Relaxed structures from a DFT study of C on Si's site near the interface of SiO2 on 4H-SiC(1-100)

They can include metastable forms and reference structures, such as a clean host or a free molecule. Learned potentials proposed many of the starting structures, and made any amorphous part.

A periodic cell (C81H4O69Si111, charge +2), relaxed in r2SCAN:
265
Lattice="12.3112 0 0 0 10.0772 0 -0.1149 0.7693 25.09" pbc="T T T"
C 4.612 7.202 0.144
Si 7.621 5.166 0.172
Si 4.529 5.289 0.167
C 7.775 7.074 0.177
C 1.489 7.192 0.228
H 3.038 10.046 0.168
Si 10.742 5.143 0.346
Si 1.481 5.302 0.306
C 10.741 7.038 0.355
Si 6.162 7.79 1.05
Si 6.095 2.705 1.136
Si 3.029 2.797 1.122
C 6.076 4.59 1.055
C 9.147 4.552 1.137
Si 3.057 7.778 1.117
Si 9.18 2.707 1.228
Si 12.294 2.662 1.155
C 12.299 4.55 1.176
C 3.037 4.69 1.188
Si 9.212 7.782 1.199
Si 12.284 7.779 1.176
C 3.044 9.646 1.192
C 6.17 9.669 1.155
C 9.192 9.668 1.175
C 12.233 9.653 1.188
Si 1.498 0.211 2.033
Si 4.593 0.22 2.015
C 1.528 2.103 2.034
C 4.553 2.118 2.012
Si 7.662 0.206 2.087
Si 10.722 0.202 2.091
C 7.63 2.1 2.077
C 10.741 2.095 2.075
Si 6.107 5.233 2.873
Si 9.17 5.226 2.918
Si 12.275 5.216 2.945
Si 3.044 5.268 2.945
C 6.148 7.132 2.85
C 9.201 7.123 2.943
C 12.277 7.116 2.937
C 3.051 7.156 2.913
Si 1.509 2.721 3.814
Si 4.57 2.728 3.8
Si 7.645 2.722 3.835
Si 10.735 2.717 3.833
C 1.508 4.612 3.843
C 4.585 4.619 3.816
C 7.633 4.611 3.82
C 10.718 4.606 3.822
Si 10.741 7.749 3.832
Si 1.507 7.766 3.809
Si 4.6 7.772 3.772
Si 7.658 7.754 3.807
C 7.663 9.64 3.849
C 1.496 9.652 3.818
C 4.594 9.659 3.803
C 10.729 9.636 3.853
Si 3.045 0.205 4.688
Si 6.119 0.209 4.706
Si 9.197 0.197 4.733
Si 12.274 0.2 4.714
C 3.043 2.099 4.707
C 6.106 2.103 4.711
C 9.193 2.095 4.728
C 12.276 2.096 4.711
Si 1.489 5.246 5.606
Si 4.586 5.249 5.587
Si 7.642 5.244 5.603
Si 10.719 5.24 5.595
C 1.497 7.138 5.597
C 4.591 7.144 5.569
C 7.659 7.135 5.59
C 10.732 7.129 5.609
Si 3.035 2.717 6.475
Si 6.118 2.724 6.479
Si 9.197 2.717 6.499
Si 12.264 2.719 6.477
C 3.048 4.608 6.497
C 6.096 4.613 6.521
C 9.185 4.608 6.501
C 12.255 4.609 6.495
Si 3.044 7.769 6.452
Si 6.127 7.769 6.458
Si 9.196 7.758 6.489
Si 12.266 7.759 6.491
C 9.201 9.645 6.511
C 12.27 9.644 6.495
C 3.041 9.656 6.476
C 6.122 9.655 6.486
C 1.487 2.094 7.356
C 4.583 2.118 7.369
C 7.653 2.095 7.379
C 10.742 2.1 7.402
Si 1.494 10.278 7.362
Si 4.581 10.278 7.359
Si 7.662 10.278 7.377
Si 10.741 10.277 7.394
Si 2.985 5.264 8.244
C 3.03 7.137 8.237
C 6.142 7.143 8.236
Si 9.188 5.24 8.276
Si 12.234 5.238 8.266
Si 6.107 5.273 8.29
C 9.196 7.131 8.277
C 12.256 7.128 8.284
Si 1.471 2.7 9.117
Si 4.571 2.73 9.131
Si 7.654 2.709 9.148
C 1.471 4.597 9.137
Si 4.601 7.72 9.092
Si 1.491 7.767 9.135
C 1.488 9.645 9.147
C 4.583 9.606 9.127
Si 10.745 2.716 9.185
C 7.637 4.602 9.162
C 10.713 4.611 9.217
Si 7.665 7.759 9.152
Si 10.718 7.758 9.185
C 7.667 9.641 9.16
C 10.747 9.644 9.18
C 4.547 4.698 9.325
C 3.038 2.045 9.907
C 6.101 2.081 10.013
C 9.192 2.075 10.032
Si 3.048 10.229 9.994
Si 6.108 10.247 10.007
C -0.018 2.105 10.107
Si -0.033 10.279 10.083
Si 9.209 10.268 10.053
C 4.218 5.371 10.638
C 4.555 6.885 10.825
Si 7.675 5.245 10.906
Si 1.462 5.269 10.874
C 1.493 7.139 10.917
C 7.664 7.12 10.944
Si 10.746 5.263 11.009
C 10.703 7.15 11.001
Si 3.09 2.739 11.57
C 3.225 4.71 11.559
Si 3.085 7.699 11.74
Si 9.247 2.646 11.8
Si 6.069 2.664 11.773
Si 6.129 7.681 11.843
Si -0.04 7.776 11.821
C 3.079 9.561 11.764
C 6.094 9.589 11.759
C 9.222 9.675 11.849
Si 0.008 2.756 11.919
C 9.197 4.523 11.864
C -0.007 4.647 11.919
Si 9.166 7.802 11.892
C -0.014 9.637 11.881
C 6.554 4.39 12.072
C 1.667 2.101 12.629
C 4.522 2.079 12.599
C 7.677 2.051 12.709
C 10.773 2.075 12.725
Si 1.581 10.235 12.68
Si 4.576 10.25 12.659
Si 7.626 10.235 12.681
Si 10.772 10.282 12.808
O 3.363 7.001 13.208
O 8.954 4.819 13.278
O -0.044 7.103 13.314
Si 3.122 5.403 13.355
O 6.351 7.387 13.465
O 8.937 7.495 13.504
Si 0.147 5.507 13.609
H 10.69 2.47 13.748
Si 7.434 4.301 13.721
O 2.143 2.551 13.944
O 7.503 2.662 14.005
O 1.678 5.244 14.04
Si 3.783 2.79 14.131
H 4.597 9.814 14.068
O 4.098 4.418 14.2
O 7.557 9.63 14.187
O 1.745 9.734 14.204
Si 7.624 8.003 14.362
O 10.823 9.81 14.364
O 11.5 5.061 14.811
O 6.843 5.019 14.998
O 4.236 2.11 15.485
O 2.806 7.728 15.715
Si 1.779 8.993 15.652
O 0.254 8.505 15.926
Si 11.203 9.393 15.898
O 7.661 7.746 15.951
O 11.046 3.066 16.439
Si 11.346 4.655 16.376
O 5.087 6.384 16.375
Si 6.143 5.152 16.465
O 9.961 8.649 16.57
O 2.302 10.093 16.726
O 11.539 0.591 16.805
Si 4.007 7.504 16.805
Si 4.202 2.834 16.942
O 5.494 3.774 16.995
O 10.069 5.403 17.01
O 2.953 3.855 17.068
O 4.639 9.007 17.064
O 0.439 4.921 17.174
Si 8.534 8.324 17.253
Si 11.718 2.014 17.477
O 7.359 5.319 17.464
O 0.957 2.408 17.712
Si 3.603 10.125 17.711
Si 1.542 3.915 17.848
O 4.178 1.551 17.927
O 7.789 9.611 17.949
Si 8.828 5.524 18.056
O 3.291 7.066 18.195
O 8.77 7.14 18.366
O 11.048 2.133 18.932
O 8.98 4.347 19.174
O 3.192 9.556 19.168
O 1.841 4.319 19.378
Si 3.349 7.978 19.543
Si 8.036 10.192 19.486
O 9.612 9.779 19.597
O 7.915 1.775 19.765
O 4.831 7.754 20.138
Si 8.595 3.224 20.323
O 11.705 8.131 20.324
Si 11.303 2.137 20.536
O 2.099 7.57 20.455
O 7.031 9.303 20.458
Si 10.694 9.356 20.718
Si 1.22 4.322 20.872
O 0.222 3.06 21.014
O 11.567 10.691 21.032
O 9.925 2.748 21.121
O 0.397 5.716 21.062
Si 0.62 7.323 21.055
Si 6.123 8.059 21.054
O 6.95 6.669 21.236
O 7.803 4.163 21.428
O 2.45 4.135 21.945
O 9.692 8.968 21.925
Si 7.808 5.629 22.149
O 9.248 6.412 22.355
O 5.507 8.347 22.52
O 0.616 7.898 22.56
Si 9.378 7.886 23.04
O 2.938 8.964 23.103
Si 2.748 4.506 23.486
Si 1.405 8.797 23.623
Si 4.479 8.936 23.592
O 7.312 5.46 23.705
O 0.768 10.31 23.681
O 4.961 10.503 23.734
O 4.096 5.423 23.756
O 7.643 0.909 23.854
O 10.492 0.88 23.885
O 1.46 5.42 23.906
O 8.012 8.255 23.901
H 10.685 5.487 24.029
O 10.637 8.14 24.051
Si 6.166 1.131 24.543
Si 11.983 1.05 24.552
Si 9.067 1.221 24.588
O 2.862 3.266 24.574
O -0.095 2.668 24.768
O 5.956 2.739 24.75
O 9.073 2.841 24.817

A periodic cell (C81H4O69Si111, charge +1, net moment 1 μB), relaxed in r2SCAN:
265
Lattice="12.3112 0 0 0 10.0772 0 -0.1149 0.7693 25.09" pbc="T T T"
Si 7.625 5.15 0.171
Si 4.533 5.277 0.169
C 7.788 7.06 0.176
C 1.494 7.184 0.238
C 4.621 7.192 0.151
H 3.043 10.034 0.172
Si 10.748 5.127 0.344
Si 1.486 5.293 0.31
C 10.744 7.024 0.352
Si 6.1 2.693 1.139
Si 3.033 2.786 1.121
C 9.154 4.541 1.131
C 6.081 4.579 1.053
Si 3.063 7.768 1.133
Si 6.164 7.782 1.07
Si 9.187 2.695 1.229
Si 12.301 2.653 1.158
C -0.005 4.542 1.176
C 3.041 4.68 1.187
Si 9.217 7.781 1.218
Si 12.293 7.774 1.19
C 3.051 9.635 1.196
C 12.239 9.645 1.191
C 6.178 9.658 1.159
C 9.2 9.659 1.178
Si 1.506 0.201 2.044
Si 4.597 0.209 2.025
C 1.534 2.094 2.033
C 4.557 2.106 2.007
Si 7.668 0.197 2.096
Si 10.732 0.194 2.1
C 7.637 2.089 2.073
C 10.748 2.086 2.073
Si 6.113 5.219 2.878
Si 9.181 5.213 2.92
C 3.059 7.143 2.919
C 6.156 7.12 2.856
C 9.21 7.112 2.945
C 12.286 7.106 2.941
Si 12.287 5.205 2.952
Si 3.05 5.255 2.951
Si 1.517 2.712 3.821
Si 4.574 2.715 3.803
Si 7.653 2.709 3.836
Si 10.745 2.708 3.837
C 4.589 4.606 3.812
C 7.643 4.599 3.811
C 10.731 4.596 3.817
Si 7.664 7.743 3.823
Si 10.753 7.741 3.846
Si 1.518 7.753 3.829
Si 4.604 7.759 3.79
C 1.505 9.64 3.822
C 4.6 9.646 3.805
C 7.672 9.628 3.849
C 1.518 4.602 3.85
C 10.74 9.626 3.853
Si 3.052 0.191 4.705
Si 6.125 0.194 4.716
Si 9.207 0.188 4.739
Si 12.284 0.19 4.727
C 3.049 2.087 4.706
C 6.113 2.087 4.699
C 9.204 2.084 4.718
C 12.284 2.087 4.712
Si 1.511 5.231 5.631
Si 4.589 5.231 5.594
Si 7.653 5.229 5.603
Si 10.737 5.229 5.599
C 1.512 7.125 5.608
C 4.6 7.128 5.573
C 7.669 7.122 5.593
C 10.747 7.119 5.611
Si 3.044 2.709 6.482
Si 6.122 2.708 6.472
Si 9.21 2.709 6.495
Si 12.275 2.711 6.489
C 3.066 4.599 6.521
C 6.106 4.595 6.493
C 9.205 4.598 6.483
C 12.268 4.6 6.503
Si -0.03 7.746 6.509
Si 3.059 7.747 6.486
Si 9.209 7.748 6.498
Si 6.133 7.751 6.478
C -0.031 9.633 6.498
C 3.05 9.637 6.482
C 6.13 9.638 6.484
C 9.214 9.635 6.505
C 1.496 2.082 7.359
C 4.587 2.094 7.35
C 7.666 2.081 7.353
C 10.749 2.092 7.401
Si 1.506 10.266 7.379
Si 4.588 10.258 7.374
Si 7.672 10.267 7.375
Si 10.75 10.27 7.402
C 6.151 7.119 8.24
Si 3.058 5.232 8.319
Si 6.113 5.235 8.274
Si 9.208 5.231 8.264
Si 12.259 5.229 8.29
C -0.039 7.121 8.291
C 3.055 7.118 8.265
C 9.213 7.123 8.27
Si 1.487 2.695 9.13
Si 4.59 2.728 9.112
Si 7.661 2.705 9.121
C 1.489 4.585 9.148
C 7.657 4.591 9.085
C 4.594 9.58 9.133
C 7.682 9.636 9.144
Si 10.748 2.717 9.193
C 10.723 4.608 9.217
Si 1.513 7.748 9.156
Si 4.62 7.681 9.152
Si 7.677 7.754 9.153
Si 10.73 7.752 9.193
C 1.5 9.631 9.155
C 10.754 9.641 9.18
C 4.606 4.656 9.327
C 3.053 2.036 9.91
C 6.106 2.051 9.945
C 9.192 2.087 10.03
Si 3.063 10.215 10.01
Si 6.122 10.244 9.995
C -0.015 2.098 10.11
Si -0.025 10.272 10.09
Si 9.213 10.28 10.053
Si 7.6 5.243 10.814
Si 1.534 5.243 10.9
C 4.614 5.219 10.918
C 4.66 6.908 10.914
C 1.522 7.126 10.929
C 7.684 7.13 10.927
Si 10.709 5.264 11.026
C 10.713 7.156 11.003
Si 3.079 2.732 11.588
C 3.223 4.659 11.635
Si 6.025 2.698 11.671
C 6.05 4.595 11.716
C 6.118 9.627 11.749
Si 9.19 2.7 11.806
C 9.067 4.573 11.771
Si 3.132 7.651 11.76
Si 6.159 7.73 11.824
Si -0.022 7.765 11.819
C 3.089 9.534 11.777
C 9.211 9.705 11.841
Si -0.009 2.76 11.924
C -0.018 4.649 11.912
Si 9.171 7.822 11.88
C -0.017 9.631 11.886
C 1.645 2.073 12.632
C 4.518 2.067 12.577
C 7.557 2.141 12.61
Si 4.59 10.253 12.644
C 10.731 2.099 12.719
Si 1.584 10.218 12.677
Si 7.619 10.328 12.667
Si 10.756 10.299 12.798
O 8.57 4.989 13.108
O 3.336 6.942 13.239
O -0.036 7.099 13.316
Si 3.092 5.338 13.393
Si 7.013 4.508 13.467
O 6.391 7.464 13.455
O 8.979 7.573 13.511
Si 0.134 5.498 13.597
H 10.675 2.486 13.747
O 7.203 2.887 13.828
O 2.141 2.503 13.947
Si 3.787 2.75 14.122
O 1.64 5.208 14.088
H 4.62 9.809 14.053
O 1.736 9.729 14.212
O 7.583 9.717 14.18
O 4.051 4.375 14.291
Si 7.651 8.086 14.333
O 10.815 9.835 14.366
O 11.445 5.076 14.789
O 6.571 5.151 14.842
O 4.223 2.066 15.491
O 2.795 7.743 15.741
Si 1.765 9.005 15.659
O 7.644 7.81 15.924
O 0.239 8.522 15.944
Si 11.187 9.409 15.893
O 11.039 3.097 16.444
Si 11.363 4.682 16.358
Si 6.103 5.163 16.385
O 5.072 6.41 16.5
O 9.954 8.667 16.597
O 2.28 10.105 16.746
O 11.519 0.612 16.804
Si 3.977 7.529 16.847
Si 4.21 2.833 16.921
O 5.498 3.781 16.969
O 2.966 3.856 17.077
O 0.475 4.933 17.127
O 10.151 5.459 17.075
O 4.617 9.026 17.113
O 7.457 5.251 17.209
Si 8.503 8.343 17.232
Si 11.709 2.034 17.466
O 0.947 2.423 17.718
Si 3.579 10.154 17.729
Si 1.549 3.926 17.83
O 4.173 1.573 17.943
Si 8.815 5.526 17.988
O 7.772 9.631 17.951
O 3.225 7.112 18.229
O 8.672 7.131 18.333
O 11.035 2.148 18.925
O 8.896 4.363 19.137
O 3.165 9.603 19.2
O 1.822 4.339 19.368
Si 8.018 10.203 19.482
Si 3.319 8.025 19.566
O 9.592 9.788 19.609
O 7.893 1.784 19.765
O 4.805 7.785 20.152
Si 8.565 3.244 20.297
O 11.692 8.155 20.348
Si 11.284 2.166 20.524
O 2.086 7.617 20.503
O 7.018 9.316 20.464
Si 10.677 9.381 20.727
Si 1.212 4.339 20.862
O 11.539 0.645 21.041
O 0.206 3.082 21.011
O 9.905 2.791 21.095
O 0.392 5.734 21.064
Si 0.606 7.342 21.076
Si 6.109 8.072 21.053
O 6.934 6.678 21.23
O 7.78 4.173 21.419
O 2.442 4.144 21.938
O 9.682 8.985 21.94
Si 7.792 5.636 22.139
O 9.236 6.419 22.342
O 5.513 8.345 22.532
O 0.592 7.896 22.59
Si 9.369 7.885 23.036
O 2.94 8.95 23.112
Si 2.746 4.506 23.482
Si 1.408 8.791 23.638
Si 4.481 8.929 23.604
O 7.311 5.464 23.698
O 0.777 10.307 23.687
O 4.961 10.497 23.741
O 4.096 5.42 23.752
O 7.648 0.896 23.858
O 10.499 0.872 23.889
O 1.462 5.422 23.904
O 8.01 8.25 23.913
H 10.693 5.486 24.023
O 10.617 8.141 24.063
Si 6.172 1.12 24.549
Si 11.99 1.044 24.558
Si 9.073 1.211 24.592
O 2.862 3.264 24.566
O 5.964 2.729 24.749
O -0.089 2.663 24.767
O 9.079 2.831 24.815

A periodic cell (C81H4O69Si111, charge -1, net moment 1 μB), relaxed in r2SCAN:
265
Lattice="12.3112 0 0 0 10.0772 0 -0.1149 0.7693 25.09" pbc="T T T"
Si 7.625 5.164 0.19
Si 4.53 5.276 0.181
C 7.763 7.067 0.206
C 1.493 7.181 0.241
C 4.609 7.191 0.154
H 3.035 10.032 0.176
Si 1.479 5.29 0.321
Si 10.748 5.142 0.36
C 10.745 7.034 0.374
Si 6.095 2.691 1.146
Si 3.027 2.781 1.132
C 9.151 4.539 1.133
C 6.075 4.575 1.053
Si 3.061 7.764 1.136
Si 6.165 7.772 1.061
Si 12.294 2.649 1.168
Si 9.183 2.696 1.235
C 12.301 4.535 1.179
C 3.035 4.674 1.187
Si 9.217 7.757 1.203
Si 12.283 7.76 1.191
C 3.043 9.632 1.2
C 12.236 9.637 1.195
C 6.169 9.655 1.162
C 9.191 9.652 1.182
Si 4.594 0.2 2.029
C 1.527 2.087 2.038
C 4.55 2.101 2.011
Si 1.499 0.194 2.05
Si 7.663 0.189 2.098
Si 10.724 0.182 2.102
C 7.631 2.087 2.075
C 10.741 2.079 2.078
Si 6.113 5.22 2.88
Si 9.179 5.213 2.925
C 3.058 7.137 2.918
C 6.154 7.117 2.854
C 9.211 7.107 2.949
C 12.292 7.101 2.945
Si 12.287 5.202 2.957
Si 3.048 5.251 2.954
Si 1.512 2.706 3.828
Si 4.569 2.711 3.811
Si 7.648 2.705 3.84
Si 10.739 2.703 3.844
C 4.588 4.601 3.812
C 7.641 4.592 3.812
C 10.729 4.59 3.819
Si 1.52 7.747 3.828
Si 7.669 7.735 3.815
Si 10.751 7.732 3.839
Si 4.605 7.755 3.785
C 1.502 9.635 3.825
C 4.596 9.64 3.806
C 1.518 4.596 3.853
C 7.668 9.624 3.85
C 10.737 9.619 3.854
Si 3.053 0.183 4.707
Si 6.119 0.19 4.716
Si 9.207 0.179 4.739
Si 12.277 0.185 4.727
C 3.041 2.08 4.708
C 6.107 2.081 4.7
C 9.196 2.077 4.72
C 12.278 2.081 4.714
Si 1.513 5.225 5.635
Si 4.59 5.226 5.595
Si 7.654 5.225 5.603
Si 10.739 5.222 5.6
C 1.516 7.118 5.607
C 4.604 7.123 5.573
C 7.671 7.115 5.588
C 10.753 7.113 5.61
Si 3.041 2.705 6.482
Si 6.117 2.703 6.47
Si 9.206 2.704 6.493
Si 12.27 2.705 6.488
C 3.066 4.594 6.522
C 6.106 4.589 6.494
C 9.206 4.593 6.483
C 12.269 4.593 6.503
Si -0.023 7.742 6.506
Si 3.059 7.745 6.482
Si 6.142 7.746 6.476
Si 9.209 7.744 6.491
C -0.03 9.629 6.498
C 3.05 9.632 6.483
C 6.13 9.633 6.484
C 9.215 9.629 6.503
C 4.583 2.089 7.35
C 1.49 2.074 7.36
C 7.661 2.072 7.352
C 10.744 2.086 7.402
Si 1.508 10.252 7.376
Si 4.587 10.255 7.365
Si 7.674 10.253 7.371
Si 10.748 10.266 7.393
C 6.156 7.113 8.239
Si 3.063 5.228 8.318
Si 6.116 5.23 8.271
Si 9.212 5.226 8.26
Si 12.264 5.225 8.286
C -0.034 7.114 8.29
C 3.063 7.112 8.265
C 9.221 7.117 8.268
Si 1.487 2.689 9.128
Si 4.59 2.723 9.109
Si 7.66 2.699 9.118
C 1.492 4.579 9.146
C 7.66 4.585 9.081
Si 1.518 7.745 9.143
Si 4.629 7.676 9.146
Si 7.681 7.751 9.14
C 4.599 9.576 9.132
C 7.686 9.63 9.144
Si 10.747 2.713 9.191
C 10.728 4.603 9.218
Si 10.739 7.748 9.184
C 1.502 9.626 9.156
C 10.758 9.637 9.177
C 4.61 4.65 9.329
C 3.052 2.031 9.906
C 6.104 2.043 9.941
C 9.19 2.083 10.029
Si 3.064 10.212 10.001
Si 6.129 10.236 9.989
Si 9.214 10.278 10.045
C -0.017 2.093 10.108
Si -0.018 10.266 10.083
Si 7.606 5.235 10.808
Si 1.54 5.236 10.893
C 4.62 5.214 10.917
C 4.665 6.902 10.91
C 1.53 7.12 10.925
C 7.693 7.125 10.924
Si 10.713 5.259 11.021
C 10.721 7.151 11
Si 3.078 2.725 11.579
C 3.226 4.653 11.634
Si 6.032 2.69 11.662
C 6.056 4.59 11.713
C 6.124 9.621 11.749
Si 9.189 2.695 11.8
C 9.075 4.569 11.765
Si 3.141 7.645 11.751
Si 6.165 7.726 11.813
Si -0.015 7.761 11.807
C 3.096 9.527 11.776
C 9.218 9.698 11.838
Si -0.005 2.752 11.916
C -0.014 4.643 11.912
Si 9.181 7.817 11.87
C -0.011 9.626 11.886
C 1.643 2.067 12.623
C 4.52 2.061 12.571
C 7.559 2.135 12.601
Si 4.597 10.246 12.636
C 10.733 2.094 12.713
Si 1.592 10.218 12.658
Si 7.625 10.326 12.65
Si 10.762 10.294 12.784
O 8.575 4.983 13.11
O 3.34 6.935 13.236
O -0.027 7.096 13.312
Si 3.095 5.332 13.383
Si 7.016 4.497 13.451
O 6.401 7.463 13.454
O 8.993 7.571 13.51
Si 0.143 5.495 13.584
H 10.675 2.479 13.741
O 7.201 2.883 13.831
O 2.144 2.502 13.945
H 4.63 9.812 14.049
Si 3.789 2.745 14.105
O 1.645 5.207 14.092
O 1.738 9.735 14.206
O 7.597 9.72 14.174
O 4.051 4.371 14.294
Si 7.662 8.09 14.319
O 10.821 9.84 14.367
O 6.579 5.147 14.833
O 11.459 5.083 14.794
O 4.221 2.067 15.485
Si 1.771 9.011 15.643
O 2.801 7.75 15.734
O 7.656 7.817 15.918
O 0.247 8.528 15.949
Si 11.195 9.414 15.885
O 11.046 3.101 16.449
Si 11.37 4.687 16.356
Si 6.109 5.164 16.367
O 5.081 6.415 16.492
O 9.967 8.674 16.605
O 2.287 10.107 16.739
O 11.526 0.615 16.805
Si 3.985 7.534 16.833
Si 4.211 2.837 16.907
O 5.497 3.788 16.964
O 2.968 3.858 17.08
O 0.475 4.935 17.141
O 10.155 5.459 17.076
O 4.627 9.032 17.103
O 7.458 5.252 17.205
Si 8.51 8.349 17.226
Si 11.713 2.036 17.468
O 0.951 2.424 17.724
Si 3.587 10.158 17.717
Si 1.554 3.927 17.838
O 4.179 1.578 17.935
Si 8.815 5.527 17.984
O 7.781 9.635 17.954
O 3.234 7.117 18.215
O 8.675 7.133 18.326
O 11.037 2.149 18.925
O 8.896 4.363 19.131
O 3.177 9.607 19.189
O 1.836 4.335 19.375
Si 8.022 10.203 19.491
Si 3.329 8.027 19.556
O 9.596 9.792 19.615
O 7.896 1.789 19.771
O 4.817 7.786 20.131
Si 8.564 3.255 20.305
O 11.698 8.163 20.347
Si 11.286 2.167 20.527
O 2.089 7.616 20.479
O 7.015 9.319 20.464
Si 10.675 9.379 20.745
Si 1.218 4.343 20.87
O 11.54 0.648 21.04
O 0.208 3.087 21.003
O 0.397 5.739 21.049
O 9.909 2.8 21.091
Si 0.613 7.348 21.075
Si 6.106 8.072 21.062
O 6.928 6.678 21.23
O 7.785 4.189 21.419
O 2.441 4.147 21.946
O 9.676 8.984 21.942
Si 7.799 5.654 22.157
O 9.239 6.436 22.334
O 5.48 8.345 22.52
O 0.617 7.898 22.58
Si 9.373 7.897 23.07
O 2.933 8.966 23.115
Si 2.741 4.509 23.499
Si 4.472 8.928 23.62
O 7.312 5.471 23.705
Si 1.404 8.791 23.656
O 0.762 10.304 23.684
O 4.966 10.494 23.736
O 4.091 5.421 23.753
O 7.644 0.901 23.858
O 10.491 0.872 23.891
O 1.454 5.422 23.906
O 7.994 8.243 23.898
H 10.686 5.497 24.038
O 10.652 8.125 24.044
Si 11.98 1.036 24.573
Si 6.17 1.116 24.563
Si 9.066 1.205 24.609
O 2.856 3.259 24.569
O -0.095 2.656 24.771
O 5.956 2.726 24.752
O 9.075 2.827 24.82
